Relaxed structures from a DFT study of the gas-phase insertion MoCl4 + SiCl2 → Mo(SiCl3)Cl3

They can include metastable forms and fragments. Learned potentials proposed many of the starting structures.

A free molecule (6 Cl, 1 Mo and 1 Si atoms, triplet), relaxed in ωB97X-D3(BJ):
8
pbc="F F F"
Mo 0.406 1.247 0.506
Cl 1.2 0.445 2.415
Cl 1.814 1.691 -1.149
Cl -1.617 2.154 0.473
Cl 1.297 -2.168 -0.521
Si -0.297 -0.912 -0.37
Cl -1.677 -1.762 0.861
Cl -1.126 -0.694 -2.216

A free molecule (6 Cl, 1 Mo and 1 Si atoms, singlet), relaxed in ωB97X-D3(BJ):
8
pbc="F F F"
Mo 0.138 1.01 -0.956
Cl 0.45 -0.354 -2.677
Cl -1.868 1.887 -0.632
Cl 1.879 1.986 0.005
Cl -0.424 0.048 2.549
Si -0.099 -0.745 0.703
Cl -1.668 -1.955 0.235
Cl 1.592 -1.876 0.772

The reactants' complex (6 Cl, 1 Mo and 1 Si atoms, triplet), relaxed in ωB97X-D3(BJ):
8
pbc="F F F"
Mo -0.232 -0.75 -0.603
Cl 1.827 -0.471 -1.368
Cl -0.732 -2.813 0.046
Cl -1.27 -0.835 -2.61
Cl -1.535 1.063 0.067
Cl 0.706 -0.432 1.757
Si -0.086 1.65 1.958
Cl 1.323 2.588 0.752
